Relaxed structures: Pnma NiSi(111) on Fm-3m BaF2(111)

3 cells of NiSi(111) on 7 of BaF2(111), with [10-1] along [1-21]; the film is strained by +3.7% and −2.8% in the plane and +0.0% along its normal. The learned potential PET-MAD placed the film on the substrate, for up to three pairs of terminations. DFT then relaxed up to 6 Å on each side of the interface, with the rest of the substrate held and the rest of the film rigid, and the same atoms of each slab alone.

The interface (42 Ba, 84 F, 60 Ni and 60 Si atoms), relaxed in r2SCAN+rVV10:
246
Lattice="0 7.5386 0 -15.2334 -3.7693 0 0 0 48" pbc="T T F"
F -13.057 -0.002 7.46
F -8.704 -0.002 7.46
F -4.352 -0.002 7.46
F -10.881 3.768 7.46
F -6.528 3.768 7.46
F -2.176 3.768 7.46
F 0 7.537 7.46
Ba -13.06 -2.518 8.285
Ba -10.884 1.251 8.285
Ba -6.532 1.251 8.285
Ba -2.179 1.251 8.285
Ba -8.708 5.02 8.285
Ba -4.355 5.02 8.285
Ba -0.003 5.02 8.285
F -10.882 -1.26 9.192
F -6.529 -1.26 9.192
F -13.058 2.509 9.192
F -8.706 2.509 9.192
F -4.353 2.509 9.192
F -0.001 2.509 9.192
F -2.177 6.278 9.192
F -13.056 -2.511 10.929
F -10.88 1.258 10.929
F -6.528 1.258 10.929
F -2.175 1.258 10.929
F -8.704 5.028 10.929
F -4.352 5.027 10.929
F 0.001 5.027 10.929
Ba -10.886 -1.257 11.838
Ba -6.533 -1.257 11.838
Ba -13.062 2.512 11.838
Ba -8.709 2.512 11.838
Ba -4.357 2.512 11.838
Ba -0.005 2.512 11.838
Ba -2.181 6.282 11.838
F -13.057 0 12.739
F -8.705 0 12.739
F -4.352 0 12.739
F 0 0 12.739
F -10.881 3.769 12.739
F -6.529 3.769 12.739
F -2.176 3.769 12.739
F -10.881 -1.256 14.516
F -6.529 -1.256 14.516
F -13.057 2.513 14.516
F -8.705 2.513 14.516
F -4.352 2.513 14.516
F 0 2.513 14.516
F -2.176 6.282 14.516
Ba -13.057 0 15.405
Ba -8.705 0 15.405
Ba -4.352 0 15.405
Ba 0 0 15.405
Ba -10.881 3.769 15.405
Ba -6.529 3.769 15.405
Ba -2.176 3.769 15.405
F -13.057 -2.513 16.293
F -10.881 1.256 16.293
F -6.529 1.256 16.293
F -2.176 1.256 16.293
F -8.705 5.026 16.293
F -4.352 5.026 16.293
F 0 5.026 16.293
F -13.057 0 18.07
F -8.705 0 18.07
F -4.352 0 18.07
F 0 0 18.07
F -10.881 3.769 18.07
F -6.529 3.769 18.07
F -2.176 3.769 18.07
Ba -13.057 -2.513 18.959
Ba -10.881 1.256 18.959
Ba -6.529 1.256 18.959
Ba -2.176 1.256 18.959
Ba -8.705 5.026 18.959
Ba -4.352 5.026 18.959
Ba 0 5.026 18.959
F -10.881 -1.256 19.847
F -6.529 -1.256 19.847
F -13.057 2.513 19.847
F -8.705 2.513 19.847
F -4.352 2.513 19.847
F 0 2.513 19.847
F -2.176 6.282 19.847
F -13.057 -2.513 21.624
F -10.881 1.256 21.624
F -6.529 1.256 21.624
F -2.176 1.256 21.624
F -8.705 5.026 21.624
F -4.352 5.026 21.624
F 0 5.026 21.624
Ba -10.868 -1.251 22.505
Ba -6.538 -1.255 22.506
Ba -13.076 2.504 22.513
Ba -8.697 2.513 22.538
Ba -4.35 2.522 22.521
Ba -0.017 2.519 22.517
Ba -2.142 6.267 22.519
F -4.344 -0.057 23.347
F -15.226 -3.72 23.411
F -13.035 -0.025 23.376
F -10.89 3.731 23.387
F -6.555 3.826 23.442
F -8.67 0.033 23.465
F -2.201 3.759 23.453
F -10.679 -1.42 25.112
F -4.612 2.386 25.099
F -15.183 -1.066 25.173
F -13.28 2.451 25.176
F -1.953 6.165 25.182
F -6.651 -1.208 25.284
F -8.523 2.557 25.305
F -10.869 1.205 25.807
Ba -4.213 -0.117 25.921
Ba -12.987 -0.052 26.007
F -2.2 1.299 26.046
Ba -11.029 3.662 25.985
Ba -8.764 0.044 26.104
Ba -0.004 0.148 26.095
Ba -6.429 3.82 26.113
Ba -2.136 3.753 26.159
F -4.281 4.964 26.333
F -13.026 -2.507 26.575
F -15.17 1.432 27.516
F -9.864 -2.115 27.59
F -5.255 1.625 27.631
Si -14.878 1.862 29.163
Si -4.763 1.921 29.225
Si -9.753 -1.844 29.255
Si -2.817 -0.617 29.341
Si -12.957 -0.609 29.433
Ni -12.602 1.627 29.441
Ni -2.47 1.623 29.418
Si -10.4 2.345 29.45
Si -0.239 2.315 29.44
Si -7.894 3.171 29.368
Ni -7.48 5.416 29.486
Si -5.282 6.104 29.454
Ni -10.604 0.131 29.745
Ni -0.447 0.098 29.713
Si -13.327 3.822 29.724
Si -3.19 3.823 29.743
Si -8.24 0.074 29.774
Ni -5.528 3.905 29.797
Ni -11.736 -2.144 30.5
Ni -6.677 1.649 30.54
Ni -1.589 5.397 30.481
Ni -14.649 0.274 30.779
Ni -4.478 0.294 30.783
Ni -9.557 4.048 30.786
Si -7.838 -1.839 31.632
Si -12.928 1.917 31.605
Si -2.766 1.914 31.59
Ni -10.642 1.749 31.772
Ni -0.481 1.739 31.765
Ni -5.555 5.531 31.785
Si -13.388 -1.21 31.941
Si -10.811 -0.516 31.923
Si -8.312 2.57 31.942
Si -3.223 6.331 31.915
Si -0.654 7.011 31.909
Si -5.734 3.26 31.952
Ni -8.513 0.312 32.107
Ni -13.598 4.068 32.087
Ni -3.441 4.07 32.085
Si -6.193 0.167 32.3
Si -11.286 3.928 32.29
Si -1.129 3.927 32.286
Ni -9.571 -2.048 33.067
Ni -14.647 1.722 33.064
Ni -4.481 1.726 33.069
Ni -12.433 0.401 33.338
Ni -2.277 0.397 33.326
Ni -7.358 4.175 33.345
Si -10.71 2.023 34.022
Si -0.555 2.021 34.02
Si -5.63 5.797 34.03
Ni -13.502 -1.922 34.241
Ni -8.424 1.847 34.241
Ni -3.346 5.617 34.241
Si -8.587 -0.406 34.382
Si -13.665 3.364 34.382
Si -3.509 3.364 34.382
Si -11.181 -1.098 34.463
Si -6.103 2.671 34.463
Si -1.025 6.44 34.463
Ni -6.271 0.419 34.605
Ni -11.348 4.188 34.605
Ni -1.193 4.188 34.605
Si -14.133 0.267 34.825
Si -3.977 0.267 34.825
Si -9.055 4.036 34.825
Ni -12.409 1.841 35.501
Ni -2.254 1.841 35.501
Ni -7.332 5.61 35.501
Ni -10.204 0.52 35.796
Ni -0.049 0.52 35.796
Ni -5.126 4.289 35.796
Si -13.576 -1.655 36.513
Si -8.498 2.114 36.513
Si -3.42 5.883 36.513
Ni -11.274 -1.82 36.719
Ni -6.196 1.949 36.719
Ni -1.118 5.718 36.719
Si -8.982 -1.035 36.907
Si -6.365 -0.32 36.883
Si -14.06 2.734 36.907
Si -3.904 2.734 36.907
Si -11.442 3.449 36.883
Si -1.287 3.449 36.883
Ni -14.215 0.494 37.093
Ni -4.06 0.494 37.093
Ni -9.137 4.263 37.093
Si -11.908 0.379 37.27
Si -1.753 0.379 37.27
Si -6.83 4.149 37.27
Ni -10.183 1.991 38.069
Ni -0.027 1.991 38.069
Ni -5.105 5.76 38.069
Ni -13.135 -3.203 38.171
Ni -8.057 0.566 38.171
Ni -2.98 4.335 38.171
Si -11.369 -1.504 38.99
Si -6.291 2.266 38.99
Si -1.214 6.035 38.99
Ni -9.055 -1.636 39.141
Ni -14.133 2.134 39.141
Ni -3.978 2.134 39.141
Si -14.373 -0.086 39.446
Si -4.218 -0.086 39.446
Si -9.296 3.684 39.446
Si -6.837 -0.902 39.464
Ni -12.117 0.612 39.475
Ni -1.961 0.612 39.475
Si -11.915 2.867 39.464
Si -1.759 2.867 39.464
Ni -7.039 4.381 39.475
Si -14.898 -3.359 39.792
Si -9.82 0.41 39.792
Si -4.742 4.179 39.792
Ni -13.282 -1.826 40.155
Ni -8.204 1.943 40.155
Ni -3.127 5.713 40.155
Ni -5.92 0.772 40.556
Ni -10.998 4.541 40.556
Ni -0.842 4.541 40.556

The strained slab of Pnma NiSi(111) alone (60 Ni and 60 Si atoms), relaxed in r2SCAN+rVV10:
120
Lattice="0 7.5386 0 -15.2334 -3.7693 0 0 0 25.6" pbc="T T F"
Si -9.729 -1.866 7.156
Si -14.807 1.903 7.156
Si -4.651 1.903 7.156
Si -12.999 -0.62 7.255
Si -2.844 -0.62 7.255
Ni -12.59 1.625 7.323
Ni -2.434 1.625 7.323
Si -7.921 3.149 7.255
Ni -7.512 5.394 7.323
Si -10.356 2.309 7.358
Si -0.201 2.309 7.357
Si -5.278 6.079 7.357
Ni -10.622 0.098 7.616
Ni -0.467 0.098 7.615
Ni -5.544 3.868 7.615
Si -8.249 0.07 7.661
Si -13.327 3.839 7.661
Si -3.171 3.839 7.661
Ni -11.726 -2.153 8.371
Ni -6.648 1.616 8.371
Ni -1.571 5.386 8.371
Ni -4.471 0.25 8.744
Ni -14.626 0.25 8.744
Ni -9.549 4.019 8.744
Si -7.824 -1.871 9.489
Si -12.902 1.898 9.489
Si -2.746 1.898 9.489
Ni -10.602 1.717 9.691
Ni -0.446 1.717 9.691
Ni -5.524 5.486 9.691
Si -13.345 -1.239 9.841
Si -10.771 -0.551 9.801
Si -8.267 2.531 9.841
Si -5.693 3.218 9.801
Si -3.189 6.3 9.841
Si -0.615 6.987 9.801
Ni -8.476 0.286 10.032
Ni -13.554 4.055 10.032
Ni -3.398 4.055 10.032
Si -6.188 0.136 10.201
Si -11.266 3.906 10.201
Si -1.11 3.906 10.201
Ni -9.536 -2.064 10.976
Ni -14.614 1.705 10.976
Ni -4.459 1.705 10.976
Ni -12.402 0.379 11.221
Ni -2.247 0.379 11.221
Ni -7.324 4.148 11.221
Si -10.678 1.998 11.934
Si -0.522 1.998 11.934
Si -5.6 5.768 11.934
Ni -13.473 -1.945 12.146
Ni -8.395 1.824 12.146
Ni -3.318 5.593 12.146
Si -8.559 -0.429 12.287
Si -13.637 3.341 12.287
Si -3.481 3.341 12.287
Si -11.153 -1.121 12.368
Si -6.075 2.648 12.368
Si -0.997 6.417 12.368
Ni -6.242 0.396 12.51
Ni -11.32 4.165 12.51
Ni -1.164 4.165 12.51
Si -14.104 0.244 12.73
Si -3.949 0.244 12.73
Si -9.026 4.013 12.73
Ni -12.381 1.818 13.406
Ni -2.225 1.818 13.406
Ni -7.303 5.587 13.406
Ni -10.176 0.497 13.701
Ni -0.02 0.497 13.701
Ni -5.098 4.266 13.701
Si -13.547 -1.678 14.418
Si -8.47 2.091 14.418
Si -3.392 5.86 14.418
Ni -11.245 -1.843 14.624
Ni -6.168 1.926 14.624
Ni -1.09 5.695 14.624
Si -8.953 -1.058 14.812
Si -6.336 -0.343 14.788
Si -14.031 2.711 14.812
Si -3.876 2.711 14.812
Si -11.414 3.426 14.788
Si -1.258 3.426 14.788
Ni -14.187 0.471 14.999
Ni -4.031 0.47 14.999
Ni -9.109 4.24 14.999
Si -11.88 0.356 15.175
Si -1.724 0.356 15.175
Si -6.802 4.125 15.175
Ni -10.154 1.968 15.975
Ni 0.001 1.968 15.975
Ni -5.077 5.737 15.975
Ni -13.107 -3.226 16.076
Ni -8.029 0.543 16.076
Ni -2.951 4.312 16.076
Si -11.341 -1.527 16.895
Si -6.263 2.243 16.895
Si -1.185 6.012 16.895
Ni -9.027 -1.659 17.046
Ni -14.105 2.111 17.046
Ni -3.949 2.111 17.046
Si -6.808 -0.925 17.369
Si -14.345 -0.109 17.351
Si -4.189 -0.109 17.351
Ni -12.088 0.589 17.38
Ni -1.933 0.589 17.38
Si -11.886 2.844 17.369
Si -1.731 2.844 17.369
Si -9.267 3.661 17.351
Ni -7.011 4.358 17.38
Si -14.869 -3.382 17.697
Si -9.791 0.387 17.697
Si -4.713 4.156 17.697
Ni -13.254 -1.849 18.061
Ni -8.176 1.92 18.061
Ni -3.098 5.689 18.061
Ni -5.892 0.749 18.461
Ni -10.969 4.518 18.461
Ni -0.814 4.518 18.461

The interface (42 Ba, 84 F, 60 Ni and 60 Si atoms), relaxed in r2SCAN+rVV10:
246
Lattice="0 7.5386 0 -15.2334 -3.7693 0 0 0 46.08" pbc="T T F"
F -13.057 -0.002 6.75
F -8.704 -0.002 6.75
F -4.352 -0.002 6.75
F -10.881 3.768 6.75
F -6.528 3.768 6.75
F -2.176 3.768 6.75
F 0 7.537 6.75
Ba -13.06 -2.518 7.575
Ba -10.884 1.251 7.575
Ba -6.532 1.251 7.575
Ba -2.179 1.251 7.575
Ba -8.708 5.02 7.575
Ba -4.355 5.02 7.575
Ba -0.003 5.02 7.575
F -10.882 -1.26 8.483
F -6.529 -1.26 8.483
F -13.058 2.509 8.483
F -8.706 2.509 8.483
F -4.353 2.509 8.483
F -0.001 2.509 8.483
F -2.177 6.278 8.483
F -13.056 -2.511 10.219
F -10.88 1.258 10.219
F -6.528 1.258 10.219
F -2.175 1.258 10.219
F -8.704 5.028 10.219
F -4.352 5.027 10.219
F 0.001 5.027 10.219
Ba -10.886 -1.257 11.129
Ba -6.533 -1.257 11.129
Ba -13.062 2.512 11.129
Ba -8.709 2.512 11.129
Ba -4.357 2.512 11.129
Ba -0.005 2.512 11.129
Ba -2.181 6.282 11.129
F -13.057 0 12.03
F -8.705 0 12.03
F -4.352 0 12.03
F 0 0 12.03
F -10.881 3.769 12.03
F -6.529 3.769 12.03
F -2.176 3.769 12.03
F -10.881 -1.256 13.807
F -6.529 -1.256 13.807
F -13.057 2.513 13.807
F -8.705 2.513 13.807
F -4.352 2.513 13.807
F 0 2.513 13.807
F -2.176 6.282 13.807
Ba -13.057 0 14.695
Ba -8.705 0 14.695
Ba -4.352 0 14.695
Ba 0 0 14.695
Ba -10.881 3.769 14.695
Ba -6.529 3.769 14.695
Ba -2.176 3.769 14.695
F -13.057 -2.513 15.584
F -10.881 1.256 15.584
F -6.529 1.256 15.584
F -2.176 1.256 15.584
F -8.705 5.026 15.584
F -4.352 5.026 15.584
F 0 5.026 15.584
F -13.057 0 17.36
F -8.705 0 17.36
F -4.352 0 17.36
F 0 0 17.36
F -10.881 3.769 17.36
F -6.529 3.769 17.36
F -2.176 3.769 17.36
Ba -13.057 -2.513 18.249
Ba -10.881 1.256 18.249
Ba -6.529 1.256 18.249
Ba -2.176 1.256 18.249
Ba -8.705 5.026 18.249
Ba -4.352 5.026 18.249
Ba 0 5.026 18.249
F -10.881 -1.256 19.137
F -6.529 -1.256 19.137
F -13.057 2.513 19.137
F -8.705 2.513 19.137
F -4.352 2.513 19.137
F 0 2.513 19.137
F -2.176 6.282 19.137
F -13.057 -2.513 20.914
F -10.881 1.256 20.914
F -6.529 1.256 20.914
F -2.176 1.256 20.914
F -8.705 5.026 20.914
F -4.352 5.026 20.914
F 0 5.026 20.914
Ba -10.88 -1.257 21.811
Ba -6.518 -1.252 21.803
Ba -13.042 2.516 21.829
Ba -8.72 2.52 21.793
Ba -4.344 2.497 21.802
Ba -0.006 2.509 21.799
Ba -2.184 6.29 21.811
F -13.059 -0.017 22.695
F -8.695 0.016 22.703
F -4.366 -0.001 22.743
F -15.225 3.741 22.708
F -6.533 3.749 22.671
F -10.863 3.805 22.749
F -2.186 3.79 22.685
F -6.516 -1.297 24.438
F -4.301 2.498 24.445
F -0.083 2.478 24.417
F -10.802 -1.202 24.49
F -12.902 2.462 24.472
F -8.788 2.536 24.47
F -2.27 6.313 24.472
Ba -13.13 -0.053 25.317
Ba -8.668 0.046 25.328
Ba -15.2 3.728 25.341
Ba -6.509 3.685 25.275
Ba -2.171 3.829 25.318
Ba -4.401 -0.014 25.436
Ba -10.842 3.859 25.436
F -13.044 -2.534 25.778
F -0.004 5.016 25.825
F -6.533 1.251 25.878
F -2.187 1.283 26.141
F -4.464 4.906 26.321
F -8.446 5.118 26.251
F -11.021 1.267 26.495
Ni -7.476 -1.832 27.931
Ni -2.203 1.919 27.994
Ni -12.295 1.978 28.015
Ni -4.948 4.703 28.272
Ni -10.087 0.817 28.369
Ni -15.154 -2.975 28.53
Si -13.533 -1.423 28.836
Si -8.464 2.363 28.818
Si -3.326 6.165 28.918
Si -6.416 -0.208 29.029
Ni -6.19 2.082 29.133
Si -14.019 2.803 29.072
Si -3.941 2.843 29.063
Si -1.321 3.636 29.081
Si -11.457 3.677 29.13
Ni -11.255 -1.639 29.186
Si -9.042 -0.92 29.165
Ni -1.069 5.906 29.189
Ni -14.305 0.597 29.428
Ni -4.196 0.606 29.403
Si -6.841 4.279 29.507
Ni -9.23 4.38 29.477
Si -11.977 0.494 29.629
Si -1.856 0.522 29.649
Ni -10.256 2.172 30.402
Ni -0.095 2.213 30.428
Ni -5.163 5.926 30.398
Ni -13.191 -3 30.532
Ni -8.107 0.751 30.508
Ni -3.054 4.515 30.508
Si -6.413 2.395 31.303
Si -11.487 -1.367 31.36
Si -1.332 6.182 31.358
Ni -9.185 -1.489 31.493
Ni -14.262 2.29 31.468
Ni -4.109 2.278 31.467
Si -6.845 -0.695 31.69
Si -14.386 0.049 31.679
Si -4.241 0.039 31.657
Si -11.934 3.09 31.717
Si -1.785 3.101 31.716
Si -9.322 3.798 31.684
Ni -7.033 4.591 31.83
Ni -12.1 0.84 31.887
Ni -1.942 0.845 31.905
Si -14.876 -3.105 32.084
Si -9.796 0.658 32.086
Si -4.74 4.411 32.084
Ni -13.183 -1.517 32.822
Ni -8.096 2.252 32.808
Ni -3.039 6.016 32.806
Ni -5.893 0.927 33.07
Ni -10.964 4.7 33.096
Ni -0.808 4.709 33.094
Si -9.246 -1.244 33.779
Si -14.324 2.525 33.779
Si -4.169 2.525 33.779
Ni -6.954 -1.395 33.998
Ni -12.032 2.374 33.998
Ni -1.876 2.374 33.998
Si -12.195 0.121 34.14
Si -2.04 0.121 34.14
Si -7.117 3.89 34.14
Si -14.789 -0.571 34.221
Si -4.633 -0.572 34.221
Si -9.711 3.198 34.221
Ni -14.956 -2.824 34.363
Ni -9.879 0.946 34.363
Ni -4.801 4.715 34.363
Si -12.663 -2.975 34.582
Si -7.585 0.794 34.582
Si -2.507 4.563 34.582
Ni -10.94 -1.388 35.281
Ni -5.862 2.381 35.281
Ni -0.784 6.15 35.281
Ni -13.816 1.047 35.534
Ni -3.66 1.047 35.534
Ni -8.738 4.816 35.534
Si -6.998 -1.157 36.28
Si -12.076 2.612 36.28
Si -1.92 2.612 36.28
Ni -14.862 -1.308 36.435
Ni -9.784 2.462 36.435
Ni -4.707 6.231 36.435
Si -15.067 -3.541 36.649
Si -9.989 0.229 36.649
Si -4.911 3.998 36.649
Si -12.578 -0.466 36.708
Si -2.423 -0.466 36.708
Si -7.5 3.304 36.708
Ni -12.716 -2.736 36.846
Ni -7.638 1.033 36.846
Ni -2.561 4.802 36.846
Si -5.353 0.842 37.021
Si -10.431 4.611 37.021
Si -0.276 4.611 37.021
Ni -8.708 -1.273 37.734
Ni -13.786 2.496 37.734
Ni -3.63 2.496 37.734
Ni -11.615 1.131 38.11
Ni -1.459 1.131 38.11
Ni -6.537 4.901 38.11
Si -15.019 -1.126 38.789
Si -4.864 -1.126 38.789
Si -9.941 2.643 38.789
Ni -12.675 -1.116 38.928
Ni -7.597 2.653 38.928
Ni -2.519 6.423 38.928
Si -10.339 -0.42 39.202
Si -7.965 0.45 39.172
Ni -5.661 1.068 39.213
Si -5.261 3.35 39.202
Si -13.043 4.219 39.172
Si -2.888 4.219 39.172
Ni -10.739 4.838 39.213
Ni -0.584 4.838 39.213
Si -0.183 7.119 39.202
Si -13.584 0.875 39.365
Si -3.428 0.875 39.365
Si -8.506 4.644 39.365

The strained slab of Pnma NiSi(111) alone (60 Ni and 60 Si atoms), relaxed in r2SCAN+rVV10:
120
Lattice="0 7.5386 0 -15.2334 -3.7693 0 0 0 25.6" pbc="T T F"
Ni -12.361 1.949 7.138
Ni -2.205 1.949 7.138
Ni -7.283 5.718 7.138
Ni -15.154 -2.964 7.537
Ni -10.077 0.806 7.537
Ni -4.999 4.575 7.537
Si -13.539 -1.419 7.904
Si -8.461 2.351 7.904
Si -3.383 6.12 7.904
Si -9.003 -0.961 8.205
Si -6.363 -0.121 8.168
Si -14.081 2.808 8.205
Si -3.925 2.808 8.205
Si -11.441 3.649 8.168
Si -1.285 3.648 8.168
Ni -11.251 -1.65 8.261
Ni -6.173 2.12 8.261
Ni -1.095 5.889 8.261
Ni -14.315 0.597 8.543
Ni -4.16 0.597 8.543
Ni -9.237 4.366 8.543
Si -11.99 0.467 8.7
Si -1.834 0.467 8.7
Si -6.912 4.236 8.7
Ni -10.249 2.178 9.498
Ni -0.093 2.178 9.498
Ni -5.171 5.947 9.498
Ni -13.189 -3.024 9.6
Ni -8.111 0.745 9.599
Ni -3.033 4.514 9.6
Si -11.482 -1.39 10.439
Si -6.405 2.379 10.439
Si -1.327 6.148 10.439
Ni -9.176 -1.502 10.58
Ni -14.254 2.267 10.58
Ni -4.098 2.267 10.58
Si -6.856 -0.695 10.801
Si -14.389 0.018 10.773
Si -4.234 0.018 10.773
Si -11.934 3.074 10.801
Si -1.778 3.074 10.801
Si -9.311 3.787 10.773
Ni -12.098 0.816 10.965
Ni -1.942 0.816 10.965
Ni -7.02 4.585 10.965
Si -14.873 -3.125 11.173
Si -9.796 0.645 11.173
Si -4.718 4.414 11.173
Ni -13.175 -1.538 11.911
Ni -8.098 2.231 11.911
Ni -3.02 6 11.911
Ni -5.881 0.911 12.184
Ni -10.959 4.681 12.184
Ni -0.803 4.681 12.184
Si -9.24 -1.266 12.874
Si -14.318 2.503 12.874
Si -4.162 2.503 12.874
Ni -6.947 -1.417 13.094
Ni -12.025 2.352 13.094
Ni -1.87 2.352 13.094
Si -12.189 0.099 13.235
Si -2.033 0.099 13.235
Si -7.111 3.868 13.235
Si -14.782 -0.594 13.316
Si -4.627 -0.594 13.316
Si -9.705 3.176 13.316
Ni -14.95 -2.846 13.458
Ni -9.872 0.924 13.458
Ni -4.794 4.693 13.458
Si -12.656 -2.998 13.678
Si -7.579 0.772 13.678
Si -2.501 4.541 13.678
Ni -10.933 -1.411 14.377
Ni -5.855 2.359 14.377
Ni -0.777 6.128 14.377
Ni -13.809 1.024 14.629
Ni -3.653 1.024 14.629
Ni -8.731 4.794 14.629
Si -6.992 -1.179 15.376
Si -12.069 2.59 15.376
Si -1.914 2.59 15.376
Ni -14.856 -1.33 15.53
Ni -9.778 2.439 15.53
Ni -4.7 6.209 15.53
Si -15.06 -3.563 15.745
Si -9.982 0.206 15.745
Si -4.904 3.976 15.745
Si -12.572 -0.488 15.803
Si -2.416 -0.488 15.803
Si -7.494 3.282 15.803
Ni -12.71 -2.758 15.941
Ni -7.632 1.011 15.941
Ni -2.554 4.78 15.941
Si -5.347 0.819 16.116
Si -10.424 4.589 16.116
Si -0.269 4.589 16.116
Ni -8.701 -1.295 16.829
Ni -13.779 2.474 16.829
Ni -3.623 2.474 16.829
Ni -11.608 1.109 17.205
Ni -1.453 1.109 17.205
Ni -6.53 4.878 17.205
Si -15.013 -1.148 17.884
Si -4.857 -1.148 17.884
Si -9.935 2.621 17.884
Ni -12.668 -1.138 18.023
Ni -7.591 2.631 18.023
Ni -2.513 6.4 18.023
Si -10.332 -0.442 18.298
Si -7.959 0.427 18.267
Ni -5.655 1.046 18.308
Si -5.254 3.327 18.298
Si -13.037 4.197 18.267
Si -2.881 4.197 18.267
Ni -10.732 4.815 18.308
Ni -0.577 4.815 18.308
Si -0.177 7.097 18.298
Si -13.577 0.852 18.461
Si -3.422 0.852 18.461
Si -8.5 4.622 18.461
